Relaxed structures: amorphous Ba40Zr34Si26 oxide

A learned potential made each cell by melting and quenching, and DFT then relaxed it at 0 K.

A cell of the glass, with its volume free (Ba15O61Si10Zr13), relaxed in r2SCAN+rVV10:
99
Lattice="11.5664 0 0 0 11.5664 0 0 0 11.5664" pbc="T T T"
Zr 0.721 2.272 0.213
Ba 1.678 6.561 0.311
Ba 9.169 7.883 0.258
Ba 6.757 11.233 0.685
Si 4.103 1.972 0.821
O 4.722 3.469 0.926
O 10.389 2.924 0.982
Zr 8.478 3.981 1.095
O 11.506 0.492 1.179
O 2.544 1.805 1.151
O 1.117 4.083 1.331
O 9.802 5.548 1.294
O 4.034 9.238 1.321
O 0.791 9.254 1.344
O 7.705 2.115 1.647
O 4.991 1.174 1.974
O 3.771 6.631 1.956
O 7.513 9.088 2.018
O 6.896 4.753 2.142
Zr 10.026 1.313 2.305
Zr 11.222 4.641 2.516
Si 3.869 8.124 2.522
Zr 5.996 3.013 2.603
O 8.89 11.252 2.617
O 0.499 6.439 2.727
O 9.839 8.564 2.852
Si 8.646 9.684 3.03
Ba 2.105 11.53 2.982
O 9.454 3.454 3.226
Zr 0.313 8.56 3.193
O 2.573 8.509 3.486
O 11.336 1.518 3.749
O 5.015 8.261 3.677
O 4.493 3.17 3.978
O 0.233 10.285 4.021
Ba 2.688 5.431 4.057
O 7.157 2.679 4.327
Ba 7.316 7.276 4.342
O 0.301 4.263 4.538
Si 8.543 3.463 4.591
O 8.203 9.723 4.591
Ba 6.421 0.171 4.788
O 3.962 10.852 5.065
O 8.375 4.951 5.155
O 2.408 2.254 5.264
O 0.247 7.814 5.31
Zr 3.907 8.845 5.377
Zr 0.338 2.425 5.498
Si 3.959 2.868 5.49
O 9.445 2.473 5.62
O 3.947 4.301 6.225
O 2.684 7.204 6.194
Ba 10.506 10.289 6.201
O 4.587 1.629 6.33
O 2.042 9.652 6.322
Ba 10.501 5.711 6.358
Si 1.387 8.168 6.418
O 5.47 8.309 6.379
Zr 2.89 0.27 6.62
O 0.833 0.643 6.567
O 7.504 0.93 6.881
O 8.479 7.342 6.869
Si 8.76 1.914 7.078
O 0.101 3.175 7.37
Ba 6.1 5.813 7.377
O 9.938 0.957 7.7
O 0.538 8.055 7.81
O 8.428 3.264 7.903
O 3.877 10.838 8.073
Ba 6.268 9.94 8.327
O 2.54 1.395 8.411
Si 8.648 7.894 8.376
O 8.97 9.504 8.437
Ba 2.606 4.369 8.477
Zr 0.408 1.356 8.69
O 9.966 7.04 8.983
O 11.502 10.875 9.08
Ba 6.311 2.498 9.229
O 4.997 4.697 9.225
Si 0.012 7.411 9.204
O 7.389 7.552 9.34
O 0.698 5.98 9.419
Ba 10.132 4.177 9.623
Zr 9.435 11.363 9.567
Zr 3.277 0.024 9.857
O 7.528 0.191 9.881
O 0.962 3.091 10.019
O 10.468 1.529 10.171
O 0.078 8.332 10.509
O 1.441 0.586 10.614
O 4.912 10.175 10.587
O 3.871 7.608 10.736
O 2.465 9.889 10.806
O 4.439 1.344 10.903
O 7.826 4.238 10.867
Si 3.857 9.111 11.226
Zr 0.349 10.386 11.245
O 9.838 10.36 11.264
Ba 5.584 5.786 11.387

A cell of the glass, with its volume free (Ba16O62Si10Zr13), relaxed in r2SCAN+rVV10:
101
Lattice="11.7133 0 0 0 11.7133 0 0 0 11.7133" pbc="T T T"
O 8.065 6.23 0.033
O 1.896 8.944 0.106
Si 8.336 10.592 0.205
O 9.504 2.126 0.301
O 5.607 4.966 0.326
O 8.496 8.927 0.291
O 5.105 9.768 0.409
O 1.133 5.619 0.523
O 0.256 1.29 0.606
O 9.783 11.092 0.637
Ba 10.337 5.165 0.707
O 4.046 0.632 0.806
Ba 2.132 3.281 1.144
O 6.432 7.638 1.25
Zr 7.693 1.725 1.322
O 11.239 7.867 1.308
O 7.271 11.251 1.267
Zr 1.393 7.331 1.37
Zr 6.855 5.562 1.803
O 3.661 7.851 1.852
O 7.485 3.598 1.983
Si 4.474 0.604 2.375
Zr 10.983 1.211 2.466
Zr 5.405 9.052 2.515
O 5.878 1.379 2.609
O 3.193 4.742 2.74
O 10.665 3.482 2.804
Ba 9.71 9.172 2.877
O 8.995 1.417 3.016
O 4.522 10.836 3.024
O 8.552 5.613 3.087
O 11.337 11.186 3.222
O 3.339 1.418 3.28
O 5.667 5.999 3.331
O 1.55 7.089 3.41
Zr 3.559 6.458 3.518
O 7.077 9.169 3.513
O 0.872 1.98 3.629
Zr 8.903 3.646 3.704
Ba 4.923 3.478 4.149
Ba 1.725 9.686 4.144
O 4.409 8.427 4.349
Si 2.148 1.472 4.447
O 7.298 2.733 4.645
Ba 7.366 11.68 4.678
Ba 0.22 5.373 5.123
Ba 7.534 6.939 5.186
O 10.147 7.87 5.156
O 1.972 0.152 5.329
O 3.374 5.741 5.406
O 2.828 2.528 5.553
O 9.255 4.021 5.729
Si 4.678 8.839 5.924
O 5.767 10.029 6.129
O 9.583 10.301 6.228
Si 10.456 8.923 6.342
O 5.893 4.613 6.42
O 0.375 9.174 6.483
O 3.219 9.348 6.494
Zr 7.39 3.347 6.569
O 5.255 7.544 6.695
O 0.707 3.325 6.881
O 6.588 1.588 7.036
Ba 4.178 0.122 7.051
Si 2.232 2.887 7.101
Ba 11.669 0.17 7.212
Zr 4.244 5.795 7.18
O 11.26 5.885 7.505
O 3.251 3.999 7.704
O 7.668 6.854 7.748
O 9.981 8.319 7.848
O 2.755 6.839 8.017
O 2.307 1.583 8.065
Zr 1.94 8.741 8.102
Ba 7.394 9.421 8.196
Ba 10.369 3.597 8.369
Si 10.731 7.001 8.521
O 7.831 3.996 8.593
O 1.129 10.428 8.872
O 0.354 7.665 9.231
Ba 5.482 2.703 9.26
Zr 7.574 5.908 9.329
O 5.411 5.391 9.402
O 3.463 9.179 9.445
O 4.734 0.187 9.63
Ba 1.548 5.223 9.62
O 9.737 6.262 9.601
O 10.945 1.016 9.81
O 6.779 7.835 10.217
Ba 2.173 0.398 10.386
O 7.59 10.834 10.485
O 3.581 3.923 10.719
O 11.498 3.393 10.786
Si 4.563 5.21 10.84
Ba 11.262 9.578 10.86
O 3.647 6.542 10.992
Si 10.911 1.903 11.164
Zr 3.76 8.519 11.261
Zr 5.687 11.58 11.27
O 6.531 1.699 11.416
Si 7.419 7.736 11.682

A cell of the glass, with its volume free (Ba15O61Si10Zr13), relaxed in r2SCAN+rVV10:
99
Lattice="11.6603 0 0 0 11.6603 0 0 0 11.6603" pbc="T T T"
O 4.958 0.047 0.201
O 2.169 0.872 0.459
O 10.238 9.843 0.485
O 7.742 10.536 0.55
O 6.048 5.092 0.553
O 1.035 8.757 0.577
O 8.504 5.909 0.833
Si 6.943 6.401 0.819
O 3.546 8.019 0.841
Si 0.75 5.449 1.221
O 10.83 5.324 1.5
Zr 3.881 0.616 1.642
Zr 0.586 2.163 1.635
O 1.473 4.042 1.62
Ba 5.773 9.374 1.631
Zr 8.98 3.982 1.779
O 4.53 2.581 1.89
Ba 3.949 5.272 1.908
O 1.403 6.572 2.224
O 0.013 0.319 2.325
O 7.544 2.591 2.334
O 10.522 2.822 2.446
O 6.691 6.954 2.376
Zr 2.256 8.495 2.398
Ba 9.906 7.622 2.464
O 2.908 10.507 2.488
Ba 9.118 0.295 2.645
O 2.081 1.685 3.169
O 5.233 0.424 3.266
Zr 5.857 2.508 3.423
O 8.655 5.046 3.493
O 0.685 9.304 3.485
Zr 1.288 11.28 3.649
O 3.713 7.847 3.67
O 5.634 4.525 3.844
O 9.284 9.477 4.129
Zr 7.048 5.988 4.271
Ba 11.199 4.662 4.592
Si 2.531 2.041 4.744
O 4.11 2.386 4.857
O 6.074 8.024 4.905
O 9.02 0.951 5.063
O 8.6 7.137 5.147
Si 4.43 8.229 5.114
O 11.501 7.355 5.202
O 2.605 0.458 5.271
Zr 11.047 9.284 5.297
O 0.143 11.19 5.255
Zr 4.786 0.116 5.439
O 6.482 1.687 5.373
O 4.138 9.806 5.426
O 6.864 10.85 5.4
O 1.574 3.096 5.458
Zr 7.897 9.007 5.643
Si 7.657 0.604 5.812
O 6.886 5.393 6.222
Ba 4.282 4.625 6.283
O 3.877 7.242 6.264
O 9.475 9.96 6.618
O 9.804 4.454 6.653
Zr 8.796 6.087 7.048
Ba 10.514 0.757 7.152
Ba 1.394 7.122 7.318
O 4.75 0.195 7.368
O 7.894 0.631 7.402
O 0.08 9.379 7.373
O 7.954 8.229 7.589
Ba 7.477 3.195 7.8
Ba 2.406 10.709 7.878
O 10.37 6.984 8.088
O 2.553 5.028 8.297
Zr 9.976 8.912 8.372
O 5.086 4.417 8.825
O 8.051 5.525 8.819
Ba 5.968 6.955 9.073
O 9.932 2.352 9.179
Ba 0.77 3.408 9.169
O 1.607 1.026 9.303
O 2.65 8.553 9.347
Ba 6.451 11.185 9.293
Si 3.617 4.708 9.511
O 8.983 10.173 9.769
O 7.519 1.689 10.025
O 11.208 8.496 10.111
O 3.119 3.502 10.434
Ba 9.946 5.768 10.443
O 3.767 6.085 10.419
Si 9.06 1.973 10.488
O 0.532 10.908 10.739
Si 1.172 0.749 10.825
Zr 2.412 7.507 10.931
Ba 5.614 2.84 11.194
O 9.512 0.604 11.322
O 0.159 1.963 11.32
O 1.011 5.896 11.316
Si 11.616 9.506 11.302
Si 9.045 10.684 11.32
O 9.06 3.262 11.506
O 6.708 7.629 11.46

A cell of the glass, with its volume free (Ba15O61Si10Zr13), relaxed in r2SCAN+rVV10:
99
Lattice="11.6651 0 0 0 11.6651 0 0 0 11.6651" pbc="T T T"
Ba 9.726 10.902 0.002
Si 1.474 9.983 0.178
O 5.795 11.297 0.313
Ba 6.186 2.167 0.393
Ba 0.638 6.65 0.428
Ba 1.165 1.706 0.611
O 2.591 11.095 0.706
O 8.828 1.84 0.895
O 4.244 4.788 1.041
O 9.907 5.723 0.968
O 0.536 9.244 1.254
O 7.667 9.478 1.279
O 3.468 2.222 1.464
Si 6.428 10.484 1.561
O 1.173 4.151 2.076
O 5.15 9.823 2.323
O 7.397 5.95 2.357
O 9.746 11.216 2.498
Zr 3.279 3.854 2.557
O 7.085 11.571 2.615
Zr 8.97 1.376 2.753
Zr 9.408 6.263 2.756
O 9.634 8.237 2.878
Ba 4.008 0.397 3.055
O 10.831 1.969 3.228
O 11.581 6.284 3.193
O 7.154 2.764 3.297
Zr 8.526 9.789 3.374
Si 0.776 4.95 3.504
O 4.381 7.194 3.608
O 4.798 4.252 3.839
Ba 0.311 9.015 3.825
O 2.32 5.299 3.929
Zr 6.843 4.938 3.998
O 2.555 2.401 4.107
Zr 4.978 8.905 4.156
O 7.002 8.929 4.332
O 8.824 5.27 4.439
O 3.072 9.936 4.364
O 1.138 11.593 4.627
Zr 0.539 1.949 4.732
O 0.122 4.039 4.667
Si 6.845 2.171 4.836
O 8.079 1.059 4.906
Zr 3.974 5.868 5.1
O 9.62 10.138 5.08
O 5.389 1.555 5.172
O 6.03 6.059 5.494
Si 2.314 10.86 5.501
O 7.079 3.492 5.749
Zr 3.463 2.481 6.032
O 3.281 0.318 6.133
O 10.801 1.295 6.109
O 2.737 7.075 6.107
O 4.966 9.257 6.199
Zr 9.269 0.03 6.289
Ba 9.655 3.804 6.356
O 1.542 2.513 6.573
O 3.781 4.399 6.551
O 1.739 9.892 6.687
Ba 7.544 7.812 6.752
Zr 3.398 8.546 7.293
O 10.134 7.044 7.397
O 7.742 10.354 7.355
O 8.353 1.513 7.567
Ba 5.461 11.586 7.613
Ba 1.634 5.145 8.007
O 4.121 2.247 8.069
O 10.047 10.907 8.136
Ba 6.077 4.536 8.173
O 4.844 7.302 8.253
Ba 0.546 0.868 8.409
O 10.731 4.643 8.505
Si 9.984 6.112 8.721
Ba 11.626 8.826 8.657
Si 8.58 10.413 8.746
O 2.25 7.639 8.763
O 8.387 5.811 9.038
O 3.909 9.871 9.015
Si 8.495 1.538 9.189
Si 3.64 2.19 9.626
O 7.957 0.003 9.653
O 10.028 1.652 9.73
O 8.723 9.135 9.672
O 7.508 2.67 9.808
O 2.064 2.387 9.898
O 10.801 6.763 9.993
Zr 3.935 7.539 10.011
O 4.266 0.816 10.217
O 4.429 3.487 10.349
O 2.826 5.698 10.617
O 5.352 5.906 10.57
O 0.558 10.798 10.747
Ba 9.581 3.93 10.912
Zr 4.146 10.468 10.947
Si 4.175 4.934 11.121
O 5.2 8.746 11.071
O 2.513 8.893 11.171
Ba 7.495 7.336 11.34

A cell of the glass, with its volume free (Ba16O62Si10Zr13), relaxed in r2SCAN+rVV10:
101
Lattice="11.8758 0 0 0 11.8758 0 0 0 11.8758" pbc="T T T"
O 10.576 6.889 0.064
O 4.4 11.302 0.466
O 4.622 3.475 0.599
Ba 7.632 1.665 0.849
O 5.427 6.591 0.774
O 11.12 3.919 0.911
Ba 8.454 6.925 1.228
O 7.361 4.387 1.382
Si 9.075 10.314 1.368
O 1.709 10.64 1.395
O 9.844 11.754 1.418
Ba 0.542 1.228 1.524
O 4.179 8.931 1.656
O 3.017 6.683 1.908
O 7.537 10.698 2.01
O 0.513 5.859 2.052
Ba 0.365 8.533 2.228
Zr 3.508 10.797 2.247
O 9.716 9.22 2.398
Zr 4.263 2.747 2.521
Zr 4.901 7.355 2.602
O 3.433 0.937 2.694
O 6.075 2.06 2.835
O 2.203 3.485 2.796
Zr 10.961 4.478 2.897
O 6.748 8.341 2.933
Zr 2.118 5.441 3.189
O 9.458 5.662 3.236
Si 6.802 9.959 3.322
O 4.577 5.147 3.408
O 5.328 10.617 3.438
O 10.443 2.689 3.553
O 0.596 0.325 3.958
Ba 7.75 3.732 4.038
Ba 9.811 0.077 4.183
O 2.489 9.759 4.244
O 1.567 7.279 4.27
O 0.398 4.998 4.532
O 4.206 7.737 4.471
Ba 9.046 7.748 4.734
O 7.662 10.201 4.675
O 4.348 3.044 4.803
Si 2.755 8.259 4.879
Si 4.388 4.65 4.974
O 11.358 9.65 5.046
Ba 5.312 0.655 5.124
Ba 1.276 2.616 5.216
O 2.892 5.144 5.407
Zr 1.317 11.13 5.388
O 7.973 1.502 5.518
O 2.842 0.305 5.995
O 5.559 5.176 5.967
O 8.219 5.409 5.992
Zr 1.131 6.175 6.183
O 6.754 7.607 6.23
O 2.448 7.968 6.443
Si 6.858 6.047 6.548
O 11.424 7.433 6.573
Si 11.404 9.053 6.557
O 0.175 0.651 6.724
Si 7.976 1.323 7.107
O 0.242 4.422 7.212
Ba 7.412 9.852 7.345
O 0.691 9.972 7.276
O 10.1 9.59 7.425
O 9.171 0.35 7.648
O 6.559 0.628 7.644
O 7.932 2.706 7.968
Zr 11.033 11.453 7.995
Ba 9.554 4.704 8.166
O 6.736 5.825 8.197
O 1.89 5.971 8.178
Ba 4.227 7.105 8.22
Ba 2.408 0.992 8.423
Si 0.971 4.711 8.673
O 8.926 7.166 8.779
O 4.481 2.79 8.999
Zr 6.28 2.162 9.217
O 1.819 3.439 9.212
O 6.539 8.3 9.197
Si 7.411 6.941 9.272
O 3.914 11.266 9.747
O 0.012 11.45 9.699
O 11.714 5.144 9.759
Ba 10.513 8.509 10.142
O 4.406 5.278 10.459
O 3.814 8.106 10.533
O 7.053 3.32 10.603
Zr 3.359 3.546 10.685
O 7.368 6.253 10.736
O 5.899 0.823 10.751
Ba 1.996 9.859 10.805
Si 4.343 0.323 10.995
O 3.191 1.494 11.144
Ba 5.964 9.29 11.522
O 2.107 4.804 11.644
O 1.347 7.387 11.592
Zr 3.265 6.64 11.721
Zr 6.206 4.805 11.769
Zr 0.108 5.525 11.843
O 8.784 9.633 11.792

A cell of the glass, with its volume free (Ba15O61Si10Zr13), relaxed in r2SCAN+rVV10:
99
Lattice="11.535 0 0 0 11.535 0 0 0 11.535" pbc="T T T"
O 7.893 5.482 0.045
Zr 6.281 0.846 0.152
Zr 5.961 6.096 0.224
Si 2.951 7.451 0.21
O 5.419 10.525 0.307
Ba 2.687 11.456 0.445
O 3.699 6.102 0.609
Ba 10.001 1.055 0.664
Zr 7.435 9.407 0.773
Ba 3.144 3.593 0.941
O 10.302 5.402 1.217
O 7.871 11.357 1.17
Si 8.78 4.917 1.277
O 5.714 4.406 1.382
O 3.356 8.556 1.401
O 8.656 3.277 1.497
O 8.491 7.772 1.516
O 0.827 2.008 1.67
Ba 11.146 8.393 1.667
O 5.994 1.61 2.075
O 5.828 7.414 2.077
O 11.366 11.164 2.54
Zr 6.823 3.324 2.605
Si 4.434 8.086 2.555
O 8.019 5.305 2.743
Si 0.713 0.986 2.935
O 7.504 9.487 2.977
Ba 11.475 4.262 3.135
O 1.086 6.782 3.066
Zr 7.899 7.268 3.272
O 2.218 0.519 3.374
O 4.843 9.461 3.409
O 2.574 4.628 3.504
O 3.694 7.141 3.629
Ba 9.008 0.036 3.934
Si 2.337 6.2 3.856
O 9.832 7.438 3.904
Si 6.364 9.473 4.118
O 11.391 1.682 4.171
Ba 4.573 0.828 4.349
O 5.835 3.648 4.36
O 8.012 2.392 4.454
O 6.6 8.018 4.804
O 6.438 10.75 5.043
Si 10.504 7.096 5.343
Si 6.915 3.042 5.508
O 11.107 5.604 5.526
O 2.309 6.285 5.51
Ba 0.916 11.093 5.606
Ba 3.819 4.144 5.876
O 0.159 8.09 5.932
Ba 4.056 8.517 6.054
O 9.818 10.372 6.146
O 5.992 1.986 6.334
O 7.551 4.174 6.441
Ba 10.129 3.165 6.456
O 9.358 7.395 6.467
O 3.373 11.215 6.531
O 5.034 6.003 7.046
Zr 1.095 6.281 7.202
Ba 7.39 11.233 7.391
O 0.557 1.509 7.536
Zr 10.36 9.001 7.456
O 0.274 4.501 7.903
Ba 7.525 6.319 7.901
O 2.544 7.726 7.922
O 8.56 1.758 7.95
O 3.497 2.481 8.009
O 0.656 10.077 7.979
O 2.67 5.121 8.169
Zr 3.506 0.442 8.341
O 5.396 8.338 8.325
O 0.102 7.488 8.638
Zr 4.122 6.493 8.67
Ba 5.96 3.066 8.85
Zr 1.672 3.189 8.769
O 8.899 8.377 8.874
O 5.354 11.526 8.948
O 9.795 10.68 8.981
Zr 0.121 0.274 9.088
O 8.912 3.977 9.265
Si 8.921 2.37 9.398
Zr 1.573 8.862 9.489
O 3.208 10.23 9.498
O 1.907 1.138 9.687
O 10.417 1.809 9.855
O 5.411 5.487 9.919
Zr 5.221 9.538 9.89
Si 8.877 9.663 9.863
O 7.352 10.217 10.052
Ba 10.832 5.471 10.231
O 3.629 7.972 10.346
O 7.768 1.815 10.484
O 1.452 3.908 10.519
O 0.69 10.366 10.601
O 4.635 1.777 11.139
O 6.293 8.071 11.099
O 1.386 7.588 11.327
O 9.366 9.453 11.377
